Relaxed crystal structures

Ge2MoN4 (P63/mmc), relaxed in r2SCAN:
{"group": "P6_3/mmc", "cell": {"a": 3.001, "c": 20.561}, "sites": [["Mo", "2b", 0, 0, 0.25], ["Ge", "4f", "1/3", "2/3", 0.1009], ["N", "4f", "1/3", "2/3", 0.1911], ["N", "4f", "1/3", "2/3", 0.5722]]}

Ge2MoN4 (P-6m2), relaxed in r2SCAN:
{"group": "P-6m2", "cell": {"a": 3, "c": 20.836}, "sites": [["Mo", "1a", 0, 0, 0], ["Mo", "1d", "1/3", "2/3", 0.5], ["Ge", "2h", "1/3", "2/3", 0.1472], ["Ge", "2i", "2/3", "1/3", 0.3528], ["N", "2h", "1/3", "2/3", 0.0581], ["N", "2i", "2/3", "1/3", 0.1756], ["N", "2i", "2/3", "1/3", 0.4419], ["N", "2g", 0, 0, 0.3245]]}

Ge2MoN4 (P-6m2), relaxed in r2SCAN:
{"group": "P-6m2", "cell": {"a": 3, "c": 41.67}, "sites": [["Mo", "1a", 0, 0, 0], ["Mo", "2h", "1/3", "2/3", 0.25], ["Mo", "1f", "2/3", "1/3", 0.5], ["Ge", "2h", "1/3", "2/3", 0.0736], ["Ge", "2i", "2/3", "1/3", 0.1764], ["Ge", "2i", "2/3", "1/3", 0.3236], ["Ge", "2g", 0, 0, 0.4264], ["N", "2h", "1/3", "2/3", 0.0291], ["N", "2i", "2/3", "1/3", 0.0878], ["N", "2g", 0, 0, 0.1622], ["N", "2i", "2/3", "1/3", 0.2209], ["N", "2i", "2/3", "1/3", 0.2791], ["N", "2g", 0, 0, 0.3378], ["N", "2h", "1/3", "2/3", 0.4122], ["N", "2g", 0, 0, 0.4709]]}

Ge2MoN4 (P-6m2), relaxed in r2SCANh:
{"group": "P-6m2", "cell": {"a": 2.991, "c": 41.588}, "sites": [["Mo", "1a", 0, 0, 0], ["Mo", "2h", "1/3", "2/3", 0.25], ["Mo", "1f", "2/3", "1/3", 0.5], ["Ge", "2h", "1/3", "2/3", 0.0735], ["Ge", "2i", "2/3", "1/3", 0.1765], ["Ge", "2i", "2/3", "1/3", 0.3235], ["Ge", "2g", 0, 0, 0.4265], ["N", "2h", "1/3", "2/3", 0.029], ["N", "2i", "2/3", "1/3", 0.0875], ["N", "2g", 0, 0, 0.1625], ["N", "2i", "2/3", "1/3", 0.221], ["N", "2i", "2/3", "1/3", 0.2791], ["N", "2g", 0, 0, 0.3375], ["N", "2h", "1/3", "2/3", 0.4125], ["N", "2g", 0, 0, 0.471]]}

Ge2MoN4 (Imma), relaxed in r2SCAN:
{"group": "Imma", "cell": {"a": 6.06, "b": 5.74, "c": 8.487}, "sites": [["Mo", "4b", 0, 0, 0.5], ["Ge", "4d", 0.25, 0.25, 0.75], ["Ge", "4e", 0, 0.25, 0.1194], ["N", "8h", 0, 0.9872, 0.2562], ["N", "8i", 0.25, 0.25, 0.9893]]}
